Relaxed structures from a DFT study of Ti on Rh's site at the top of the slip by 1/6[11-2] on (111) in Rh (Fm-3m)

They can include metastable forms and reference structures, such as a clean host or a free molecule. Learned potentials proposed many of the starting structures, and made any amorphous part.

A guest at one site (Rh119Ti), relaxed in r2SCAN with the slip held:
120
Lattice="8.0634 -4.6554 0 0 9.3109 0 -0.5913 1.2104 22.0072" pbc="T T T"
Rh 5.376 -1.553 1.064
Rh 1.345 0.776 1.065
Rh 4.03 0.776 1.068
Rh 6.719 0.776 1.064
Rh -0.002 3.105 1.069
Rh 2.688 3.104 1.066
Rh 5.378 3.104 1.069
Rh 1.344 5.432 1.064
Rh 4.032 5.431 1.064
Rh 6.72 5.431 1.064
Rh 0 7.759 1.064
Rh 2.688 7.757 1.07
Rh 4.031 -0.775 3.258
Rh 6.719 -0.776 3.262
Rh 0.001 1.553 3.257
Rh 2.688 1.552 3.269
Rh 5.374 1.552 3.258
Rh 1.345 3.879 3.259
Rh 4.031 3.878 3.258
Rh 6.719 3.879 3.262
Rh 0 6.207 3.26
Rh 2.688 6.208 3.262
Rh 5.376 6.207 3.26
Rh 1.345 8.535 3.257
Rh 5.386 -0.005 5.437
Rh 2.689 4.669 5.437
Rh -0.014 9.302 5.43
Rh 6.723 -2.332 5.459
Rh 2.689 0.002 5.461
Rh 1.347 2.328 5.461
Rh 4.031 2.327 5.463
Rh 6.716 2.323 5.46
Rh 0.004 4.655 5.458
Rh 5.371 4.655 5.46
Rh 1.343 6.989 5.459
Rh 4.033 6.988 5.458
Rh 0.003 3.105 7.65
Rh 6.723 5.429 7.649
Rh 0 7.763 7.65
Rh 5.378 -1.55 7.651
Rh 1.353 0.781 7.65
Rh 4.018 0.782 7.674
Rh 6.717 0.774 7.652
Rh 2.686 3.09 7.673
Rh 5.373 3.102 7.656
Rh 1.348 5.432 7.65
Rh 4.029 5.429 7.651
Rh 2.691 7.762 7.651
Rh 4.02 -0.773 9.832
Rh 6.718 -0.776 9.833
Rh 0.02 1.562 9.817
Rh 5.361 1.554 9.828
Rh 1.34 3.868 9.828
Rh 4.026 3.866 9.828
Rh 6.726 3.883 9.838
Rh -0.002 6.211 9.837
Rh 2.687 6.206 9.832
Rh 5.378 6.204 9.837
Rh 1.36 8.546 9.818
Ti 2.684 1.549 9.884
Rh 4.779 -1.893 12.112
Rh 7.47 -1.894 12.11
Rh 0.758 0.438 12.096
Rh 3.458 0.426 12.113
Rh 6.125 0.438 12.11
Rh 2.099 2.782 12.11
Rh 4.775 2.757 12.113
Rh 7.47 2.763 12.114
Rh 0.751 5.085 12.111
Rh 3.443 5.086 12.109
Rh 6.128 5.088 12.114
Rh 2.095 7.417 12.11
Rh 7.477 -3.443 14.291
Rh 3.438 -1.128 14.317
Rh 6.125 -1.117 14.295
Rh 2.098 1.212 14.285
Rh 4.785 1.213 14.302
Rh 7.471 1.212 14.296
Rh 0.742 3.541 14.316
Rh 3.442 3.537 14.301
Rh 6.133 3.541 14.299
Rh 2.095 5.863 14.294
Rh 4.786 5.864 14.297
Rh 0.757 8.197 14.291
Rh 6.129 -2.669 16.488
Rh 2.095 -0.34 16.489
Rh 4.785 -0.341 16.49
Rh 7.471 -0.341 16.488
Rh 0.753 1.984 16.489
Rh 3.44 1.986 16.486
Rh 6.128 1.989 16.491
Rh 2.097 4.314 16.49
Rh 4.786 4.314 16.491
Rh 7.472 4.315 16.489
Rh 0.752 6.642 16.487
Rh 3.439 6.641 16.488
Rh 4.784 -1.894 18.684
Rh 7.472 -1.893 18.685
Rh 0.752 0.434 18.684
Rh 3.441 0.434 18.684
Rh 6.129 0.433 18.683
Rh 2.097 2.762 18.682
Rh 4.784 2.763 18.684
Rh 7.472 2.762 18.684
Rh 0.752 5.09 18.685
Rh 3.44 5.091 18.682
Rh 6.128 5.09 18.685
Rh 2.096 7.418 18.686
Rh 7.472 -3.444 20.879
Rh 3.441 -1.117 20.88
Rh 6.129 -1.117 20.878
Rh 2.097 1.211 20.878
Rh 4.783 1.212 20.88
Rh 7.472 1.21 20.879
Rh 0.754 3.538 20.879
Rh 3.439 3.536 20.879
Rh 6.128 3.538 20.879
Rh 2.097 5.865 20.877
Rh 4.784 5.865 20.879
Rh 0.753 8.194 20.88

A guest at one site (Rh119Ti), relaxed in r2SCAN with the slip held:
120
Lattice="8.0634 -4.6554 0 0 9.3109 0 -0.5913 1.2104 22.0072" pbc="T T T"
Rh 5.375 -1.552 1.066
Rh 1.344 0.776 1.071
Rh 4.031 0.777 1.063
Rh 6.72 0.776 1.066
Rh 0 3.103 1.063
Rh 2.688 3.103 1.063
Rh 5.377 3.104 1.068
Rh 1.344 5.432 1.067
Rh 4.032 5.431 1.066
Rh 6.72 5.431 1.062
Rh 0.001 7.759 1.062
Rh 2.687 7.759 1.063
Rh 4.042 -0.782 3.241
Rh 1.344 3.892 3.241
Rh 6.709 3.873 3.241
Rh 6.725 -0.778 3.263
Rh 5.371 1.548 3.264
Rh 0.002 1.551 3.264
Rh 2.685 1.55 3.266
Rh 4.026 3.877 3.264
Rh -0.001 6.212 3.264
Rh 2.689 6.212 3.263
Rh 5.379 6.204 3.263
Rh 1.344 8.537 3.264
Rh 6.723 -2.329 5.463
Rh 2.679 0.005 5.469
Rh 5.376 -0.003 5.457
Rh 1.345 2.319 5.469
Rh 4.029 2.325 5.464
Rh 6.718 2.329 5.458
Rh 0.003 4.656 5.458
Rh 2.686 4.657 5.457
Rh 5.375 4.654 5.457
Rh 1.345 6.987 5.463
Rh 4.033 6.986 5.459
Rh 0.007 9.313 5.462
Rh 5.374 -1.552 7.649
Rh 6.719 0.777 7.649
Rh 0.008 3.089 7.65
Rh 5.376 3.104 7.646
Rh 1.343 5.429 7.649
Rh 4.031 5.43 7.649
Rh 6.741 5.431 7.647
Rh 0.011 7.778 7.648
Ti 1.35 0.78 7.692
Rh 4.01 0.774 7.652
Rh 2.675 3.085 7.651
Rh 2.679 7.774 7.652
Rh 4.026 -0.775 9.832
Rh 6.714 -0.777 9.83
Rh -0.004 1.538 9.828
Rh 2.703 1.561 9.835
Rh 5.383 1.555 9.829
Rh 1.342 3.874 9.831
Rh 4.039 3.884 9.83
Rh 6.723 3.882 9.824
Rh 0.003 6.202 9.829
Rh 2.685 6.203 9.83
Rh 5.373 6.212 9.828
Rh 1.33 8.538 9.828
Rh 4.784 -1.893 12.113
Rh 7.471 -1.88 12.13
Rh 0.756 0.437 12.109
Rh 3.437 0.431 12.117
Rh 6.124 0.438 12.112
Rh 2.092 2.762 12.117
Rh 4.779 2.759 12.114
Rh 7.474 2.763 12.106
Rh 0.753 5.09 12.112
Rh 3.441 5.085 12.112
Rh 6.129 5.092 12.106
Rh 2.108 7.409 12.13
Rh 7.472 -3.446 14.295
Rh 3.442 -1.119 14.305
Rh 6.128 -1.117 14.296
Rh 2.095 1.209 14.296
Rh 4.784 1.211 14.298
Rh 7.471 1.212 14.295
Rh 0.753 3.541 14.304
Rh 3.441 3.537 14.298
Rh 6.129 3.539 14.295
Rh 2.097 5.866 14.296
Rh 4.785 5.864 14.295
Rh 0.751 8.194 14.294
Rh 6.128 -2.669 16.488
Rh 2.097 -0.342 16.489
Rh 4.785 -0.341 16.489
Rh 7.473 -0.341 16.488
Rh 0.753 1.985 16.488
Rh 3.441 1.987 16.487
Rh 6.128 1.986 16.488
Rh 2.096 4.314 16.487
Rh 4.785 4.314 16.489
Rh 7.472 4.314 16.487
Rh 0.752 6.642 16.489
Rh 3.44 6.641 16.489
Rh 4.785 -1.893 18.684
Rh 7.473 -1.893 18.683
Rh 0.752 0.436 18.683
Rh 3.439 0.435 18.685
Rh 6.129 0.435 18.684
Rh 2.096 2.761 18.683
Rh 4.783 2.762 18.684
Rh 7.473 2.763 18.684
Rh 0.753 5.09 18.683
Rh 3.441 5.089 18.685
Rh 6.128 5.09 18.683
Rh 2.097 7.417 18.685
Rh 7.473 -3.445 20.878
Rh 3.441 -1.117 20.877
Rh 6.127 -1.116 20.881
Rh 2.095 1.211 20.879
Rh 4.784 1.21 20.877
Rh 7.472 1.211 20.877
Rh 0.753 3.538 20.878
Rh 3.442 3.538 20.882
Rh 6.128 3.538 20.877
Rh 2.097 5.866 20.877
Rh 4.784 5.866 20.877
Rh 0.753 8.191 20.881

A guest at one site (Rh119Ti), relaxed in r2SCAN with the slip held:
120
Lattice="8.0634 -4.6554 0 0 9.3109 0 -0.5913 1.2104 22.0072" pbc="T T T"
Rh 4.043 0.769 1.044
Rh 1.344 5.446 1.044
Rh 6.708 5.424 1.045
Rh 5.38 -1.556 1.068
Rh 1.344 0.778 1.068
Rh 6.726 0.774 1.068
Rh 0.002 3.103 1.067
Rh 2.686 3.103 1.068
Rh 5.372 3.099 1.068
Rh 4.026 5.43 1.068
Rh -0.002 7.765 1.068
Rh 2.689 7.765 1.068
Rh 4.034 -0.774 3.263
Rh 6.723 -0.778 3.267
Rh 5.375 1.549 3.264
Rh 0.007 1.555 3.269
Rh 2.681 1.555 3.268
Rh 1.344 3.873 3.268
Rh 4.029 3.877 3.267
Rh 6.718 3.882 3.263
Rh 0.002 6.208 3.263
Rh 2.686 6.208 3.263
Rh 5.375 6.205 3.263
Rh 1.344 8.538 3.267
Rh 6.739 -2.328 5.457
Rh 2.679 0.018 5.458
Rh 5.376 0 5.458
Ti 1.341 2.326 5.454
Rh 4.013 2.328 5.458
Rh 6.72 2.328 5.458
Rh 0.01 4.638 5.456
Rh 2.679 4.639 5.457
Rh 5.375 4.655 5.457
Rh 1.344 6.984 5.458
Rh 4.032 6.983 5.457
Rh 0.009 9.328 5.458
Rh 5.376 -1.548 7.648
Rh 1.343 0.785 7.643
Rh 4.029 0.778 7.645
Rh 6.719 0.773 7.648
Rh 0.009 3.098 7.643
Rh 2.678 3.099 7.638
Rh 5.375 3.106 7.648
Rh 1.344 5.428 7.643
Rh 4.033 5.429 7.648
Rh 6.723 5.433 7.644
Rh 0.003 7.758 7.648
Rh 2.685 7.759 7.649
Rh 4.026 -0.775 9.83
Rh -0.005 1.549 9.835
Rh 2.687 1.555 9.83
Rh 5.373 1.557 9.834
Rh 1.345 3.878 9.83
Rh 6.723 3.881 9.829
Rh -0.002 6.202 9.83
Rh 2.691 6.202 9.833
Rh 5.378 6.21 9.829
Rh 6.712 -0.767 9.859
Rh 4.039 3.883 9.859
Rh 1.35 8.524 9.858
Rh 4.786 -1.894 12.112
Rh 7.474 -1.893 12.117
Rh 0.754 0.436 12.118
Rh 3.441 0.434 12.115
Rh 6.125 0.433 12.115
Rh 2.095 2.761 12.109
Rh 4.785 2.762 12.121
Rh 7.472 2.763 12.112
Rh 0.753 5.091 12.115
Rh 3.439 5.091 12.12
Rh 6.129 5.09 12.11
Rh 2.094 7.416 12.114
Rh 7.471 -3.445 14.297
Rh 3.44 -1.118 14.296
Rh 6.128 -1.117 14.299
Rh 2.097 1.211 14.298
Rh 4.784 1.211 14.299
Rh 7.471 1.21 14.296
Rh 0.754 3.538 14.296
Rh 3.441 3.538 14.298
Rh 6.129 3.539 14.297
Rh 2.096 5.866 14.297
Rh 4.785 5.866 14.298
Rh 0.753 8.194 14.3
Rh 6.129 -2.669 16.489
Rh 2.097 -0.341 16.489
Rh 4.785 -0.342 16.489
Rh 7.474 -0.342 16.488
Rh 0.753 1.987 16.487
Rh 3.439 1.987 16.49
Rh 6.128 1.986 16.488
Rh 2.095 4.313 16.489
Rh 4.784 4.314 16.489
Rh 7.473 4.314 16.489
Rh 0.752 6.641 16.488
Rh 3.44 6.641 16.488
Rh 4.784 -1.894 18.682
Rh 7.472 -1.893 18.683
Rh 0.753 0.433 18.686
Rh 3.441 0.434 18.683
Rh 6.127 0.435 18.686
Rh 2.096 2.763 18.684
Rh 4.785 2.762 18.682
Rh 7.472 2.762 18.682
Rh 0.753 5.09 18.684
Rh 3.442 5.091 18.687
Rh 6.128 5.09 18.682
Rh 2.096 7.418 18.682
Rh 7.473 -3.445 20.875
Rh 3.44 -1.118 20.878
Rh 6.129 -1.117 20.875
Rh 2.096 1.211 20.875
Rh 4.785 1.21 20.879
Rh 7.472 1.21 20.874
Rh 0.753 3.538 20.883
Rh 3.44 3.539 20.875
Rh 6.128 3.538 20.878
Rh 2.096 5.865 20.875
Rh 4.784 5.866 20.88
Rh 0.753 8.195 20.879

A guest at one site (Rh119Ti), relaxed in r2SCAN with the slip held:
120
Lattice="8.0634 -4.6554 0 0 9.3109 0 -0.5913 1.2104 22.0072" pbc="T T T"
Rh 5.378 -1.55 1.068
Rh 1.351 0.779 1.075
Rh 4.025 0.78 1.074
Rh 6.719 0.773 1.068
Rh 0.003 3.102 1.071
Rh 2.688 3.096 1.074
Rh 5.372 3.101 1.072
Rh 1.347 5.433 1.067
Rh 4.029 5.432 1.067
Rh 6.719 5.429 1.067
Rh -0.002 7.761 1.067
Rh 2.688 7.763 1.071
Rh 4.022 -0.758 3.263
Rh 6.72 -0.776 3.262
Rh 0.018 1.552 3.26
Ti 2.688 1.552 3.26
Rh 5.358 1.552 3.263
Rh 1.353 3.862 3.261
Rh 4.023 3.862 3.262
Rh 6.72 3.879 3.262
Rh 0.001 6.207 3.262
Rh 2.688 6.207 3.262
Rh 5.375 6.207 3.262
Rh 1.353 8.552 3.261
Rh 6.72 -2.325 5.457
Rh 2.688 0.006 5.451
Rh 5.372 0.002 5.453
Rh 1.351 2.325 5.45
Rh 4.023 2.323 5.451
Rh 6.719 2.331 5.457
Rh -0.002 4.654 5.456
Rh 2.688 4.652 5.452
Rh 5.377 4.653 5.457
Rh 1.346 6.984 5.457
Rh 4.03 6.982 5.457
Rh 0.003 9.313 5.452
Rh 5.37 -1.55 7.647
Rh 1.347 0.778 7.648
Rh 4.029 0.776 7.648
Rh 6.715 0.78 7.648
Rh 2.687 3.101 7.647
Rh 1.342 5.425 7.647
Rh 4.033 5.425 7.647
Rh 6.724 5.436 7.648
Rh 0.006 7.761 7.648
Rh -0.013 3.109 7.671
Rh 5.391 3.112 7.671
Rh 2.687 7.745 7.672
Rh 4.033 -0.776 9.837
Rh 6.721 -0.774 9.834
Rh 0 1.549 9.838
Rh 2.688 1.552 9.828
Rh 5.374 1.551 9.837
Rh 1.345 3.88 9.836
Rh 4.03 3.879 9.837
Rh 6.717 3.879 9.832
Rh 0.001 6.208 9.834
Rh 2.689 6.207 9.832
Rh 5.376 6.207 9.834
Rh 1.342 8.536 9.839
Rh 4.784 -1.894 12.115
Rh 7.472 -1.893 12.116
Rh 0.753 0.435 12.116
Rh 3.44 0.435 12.113
Rh 6.129 0.433 12.113
Rh 2.096 2.76 12.111
Rh 4.785 2.762 12.114
Rh 7.472 2.762 12.113
Rh 0.753 5.091 12.114
Rh 3.44 5.091 12.111
Rh 6.129 5.09 12.114
Rh 2.096 7.418 12.116
Rh 7.472 -3.444 14.297
Rh 3.44 -1.117 14.298
Rh 6.129 -1.117 14.298
Rh 2.097 1.211 14.296
Rh 4.783 1.211 14.297
Rh 7.471 1.21 14.297
Rh 0.754 3.538 14.296
Rh 3.439 3.537 14.296
Rh 6.128 3.538 14.297
Rh 2.097 5.865 14.296
Rh 4.785 5.865 14.297
Rh 0.753 8.193 14.298
Rh 6.128 -2.669 16.487
Rh 2.097 -0.344 16.49
Rh 4.785 -0.341 16.487
Rh 7.47 -0.341 16.49
Rh 0.753 1.986 16.488
Rh 3.439 1.987 16.488
Rh 6.128 1.986 16.487
Rh 2.097 4.314 16.488
Rh 4.786 4.314 16.491
Rh 7.472 4.314 16.487
Rh 0.753 6.642 16.487
Rh 3.44 6.642 16.486
Rh 4.784 -1.893 18.683
Rh 7.473 -1.893 18.679
Rh 0.753 0.434 18.68
Rh 3.44 0.435 18.68
Rh 6.129 0.434 18.684
Rh 2.096 2.763 18.688
Rh 4.784 2.763 18.68
Rh 7.472 2.762 18.683
Rh 0.753 5.089 18.68
Rh 3.44 5.089 18.68
Rh 6.128 5.09 18.684
Rh 2.097 7.419 18.684
Rh 7.46 -3.452 20.857
Rh 3.442 -1.111 20.881
Rh 6.132 -1.122 20.88
Rh 2.096 1.213 20.881
Rh 4.796 1.204 20.857
Rh 7.478 1.208 20.881
Rh 0.754 3.537 20.881
Rh 3.439 3.537 20.881
Rh 6.124 3.534 20.88
Rh 2.097 5.88 20.857
Rh 4.778 5.864 20.881
Rh 0.751 8.2 20.881

A guest at one site (Rh119Ti), relaxed in r2SCAN with the slip held:
120
Lattice="8.0634 -4.6554 0 0 9.3109 0 -0.5913 1.2104 22.0072" pbc="T T T"
Rh 5.376 -1.551 1.067
Ti 1.344 0.775 1.067
Rh 4.013 0.776 1.067
Rh 6.721 0.776 1.066
Rh 0.009 3.087 1.066
Rh 2.678 3.086 1.066
Rh 5.376 3.104 1.067
Rh 1.344 5.431 1.066
Rh 4.031 5.431 1.067
Rh 6.738 5.432 1.066
Rh 0.009 7.777 1.067
Rh 2.679 7.776 1.068
Rh 4.028 -0.774 3.257
Rh 6.717 -0.778 3.26
Rh 0.007 1.548 3.255
Rh 2.682 1.549 3.256
Rh 5.375 1.554 3.261
Rh 1.343 3.876 3.257
Rh 4.033 3.877 3.261
Rh 6.723 3.882 3.257
Rh 0.003 6.207 3.26
Rh 2.685 6.206 3.261
Rh 5.376 6.21 3.26
Rh 1.344 8.543 3.254
Rh 6.708 -2.321 5.479
Rh 2.686 0.001 5.457
Rh 5.371 0.005 5.457
Rh 1.344 2.326 5.456
Rh 4.043 2.335 5.48
Rh 6.726 2.329 5.457
Rh -0.002 4.649 5.456
Rh 2.689 4.649 5.456
Rh 5.38 4.66 5.456
Rh 1.344 6.969 5.479
Rh 4.026 6.985 5.456
Rh 0.002 9.312 5.456
Rh 5.375 -1.552 7.649
Rh 1.344 0.775 7.645
Rh 5.376 3.104 7.649
Rh 1.344 5.43 7.65
Rh 4.032 0.776 7.654
Rh 6.72 0.776 7.651
Rh 0 3.104 7.653
Rh 2.688 3.104 7.654
Rh 4.032 5.431 7.65
Rh 6.72 5.431 7.653
Rh 0 7.76 7.653
Rh 2.688 7.76 7.654
Rh 4.032 -0.778 9.832
Rh 6.72 -0.776 9.835
Rh 0.001 1.552 9.832
Rh 2.687 1.552 9.832
Rh 5.375 1.552 9.836
Rh 1.342 3.88 9.83
Rh 4.032 3.879 9.836
Rh 6.719 3.88 9.831
Rh 0.001 6.207 9.835
Rh 2.688 6.207 9.836
Rh 5.376 6.207 9.835
Rh 1.344 8.536 9.833
Rh 4.785 -1.893 12.113
Rh 7.473 -1.894 12.112
Rh 0.752 0.435 12.111
Rh 3.44 0.436 12.114
Rh 6.128 0.434 12.113
Rh 2.098 2.762 12.113
Rh 4.783 2.762 12.114
Rh 7.473 2.763 12.113
Rh 0.752 5.089 12.113
Rh 3.44 5.089 12.113
Rh 6.129 5.09 12.113
Rh 2.097 7.419 12.114
Rh 7.473 -3.445 14.296
Rh 3.44 -1.117 14.295
Rh 6.126 -1.116 14.298
Rh 2.096 1.211 14.296
Rh 4.785 1.21 14.296
Rh 7.472 1.21 14.295
Rh 0.753 3.538 14.295
Rh 3.443 3.54 14.3
Rh 6.128 3.538 14.295
Rh 2.096 5.866 14.294
Rh 4.784 5.866 14.295
Rh 0.753 8.191 14.298
Rh 6.129 -2.669 16.483
Rh 2.096 -0.341 16.484
Rh 4.785 -0.341 16.488
Rh 7.473 -0.342 16.484
Rh 0.752 1.986 16.492
Rh 3.439 1.986 16.484
Rh 6.128 1.986 16.488
Rh 2.096 4.313 16.484
Rh 4.784 4.314 16.489
Rh 7.473 4.314 16.484
Rh 0.753 6.643 16.488
Rh 3.44 6.642 16.487
Rh 4.789 -1.898 18.685
Rh 7.474 -1.894 18.685
Rh 0.753 0.437 18.685
Rh 3.453 0.428 18.663
Rh 6.135 0.433 18.686
Rh 2.095 2.761 18.686
Rh 4.78 2.758 18.686
Rh 7.471 2.769 18.685
Rh 0.753 5.104 18.663
Rh 3.434 5.088 18.685
Rh 6.116 5.083 18.662
Rh 2.098 7.424 18.686
Rh 7.479 -3.441 20.887
Rh 3.442 -1.116 20.881
Rh 6.131 -1.12 20.883
Rh 2.09 1.215 20.887
Rh 4.783 1.208 20.881
Rh 7.475 1.211 20.88
Rh 0.753 3.531 20.887
Rh 3.437 3.536 20.884
Rh 6.127 3.541 20.88
Rh 2.094 5.866 20.88
Rh 4.784 5.863 20.88
Rh 0.753 8.198 20.884
